Relaxed structures from a DFT study of the gas-phase ligand exchange Al(CH3)2Cl + SiH2Cl2 → AlH(CH3)Cl + SiHCl2CH3

They can include metastable forms and fragments. Learned potentials proposed many of the starting structures.

The products' complex (1 Al, 2 C, 3 Cl, 8 H and 1 Si atoms, singlet), relaxed in ωB97X-D3(BJ):
15
pbc="F F F"
Al -0.185 -1.46 -1.025
C -1.598 -2.695 -0.532
H -1.331 -3.726 -0.824
H -2.55 -2.452 -1.033
H -1.774 -2.701 0.556
C 1.207 1.938 1.561
H 1.494 0.929 1.891
H 0.462 2.354 2.256
H 2.097 2.588 1.572
Cl 1.552 -1.431 0.234
Cl -1.201 0.654 -0.119
Si 0.518 1.876 -0.141
H 0.102 -0.934 -2.488
H 1.37 1.344 -1.211
Cl -0.163 3.716 -0.697
